Relaxed structures: PtAgBi2

Films of PtAgBi2 with (10-10) faces were cut to different thicknesses. Each has the bulk's composition, and bare surfaces. The in-plane lattice was held at the bulk's, and all atoms relaxed.

The (10-10) surface of PtAgBi2 (P-3m1), 3.8 Å film, relaxed in r2SCAN:
4
Lattice="4.4531 0 0 0 5.7144 0 0 0 15.5576" pbc="T T F"
Bi 0 1.222 6.715
Pt 2.227 0 7.779
Ag 2.227 2.857 7.779
Bi 0 4.493 8.842

The (10-10) surface of PtAgBi2 (P-3m1), 3.8 Å film, relaxed in PBEsol:
4
Lattice="4.4296 0 0 0 5.6128 0 0 0 15.5576" pbc="T T F"
Bi 0 1.225 6.718
Pt 2.215 0 7.779
Ag 2.215 2.806 7.779
Bi 0 4.387 8.839

The (10-10) surface of PtAgBi2 (P-3m1), 3.8 Å film, relaxed in r2SCAN+SOC:
4
Lattice="4.4512 0 0 0 5.7313 0 0 0 15.5576" pbc="T T F"
Bi 0 1.18 6.679
Pt 2.226 0 7.779
Ag 2.226 2.866 7.779
Bi 0 4.551 8.879

The (10-10) surface of PtAgBi2 (P-3m1), 7.7 Å film, relaxed in r2SCAN:
8
Lattice="4.4531 0 0 0 5.7144 0 0 0 19.394" pbc="T T F"
Bi 0 1.167 6.62
Ag 2.227 2.969 7.616
Pt 2.227 0.131 7.866
Bi 0 4.473 8.867
Bi 2.227 1.241 10.527
Pt 0 5.583 11.527
Ag 0 2.745 11.778
Bi 2.227 4.548 12.774

The (10-10) surface of PtAgBi2 (P-3m1), 7.7 Å film, relaxed in PBEsol:
8
Lattice="4.4296 0 0 0 5.6128 0 0 0 19.394" pbc="T T F"
Bi 0 1.16 6.642
Ag 2.215 2.896 7.655
Pt 2.215 0.1 7.872
Bi 0 4.34 8.919
Bi 2.215 1.272 10.475
Pt 0 5.512 11.522
Ag 0 2.717 11.739
Bi 2.215 4.453 12.752

The (10-10) surface of PtAgBi2 (P-3m1), 7.7 Å film, relaxed in r2SCAN+SOC:
8
Lattice="4.4512 0 0 0 5.7313 0 0 0 19.394" pbc="T T F"
Bi 0 1.145 6.587
Ag 2.226 2.94 7.624
Pt 2.226 0.083 7.859
Bi 0 4.471 8.876
Bi 2.226 1.26 10.518
Pt 0 5.648 11.535
Ag 0 2.792 11.77
Bi 2.226 4.586 12.807
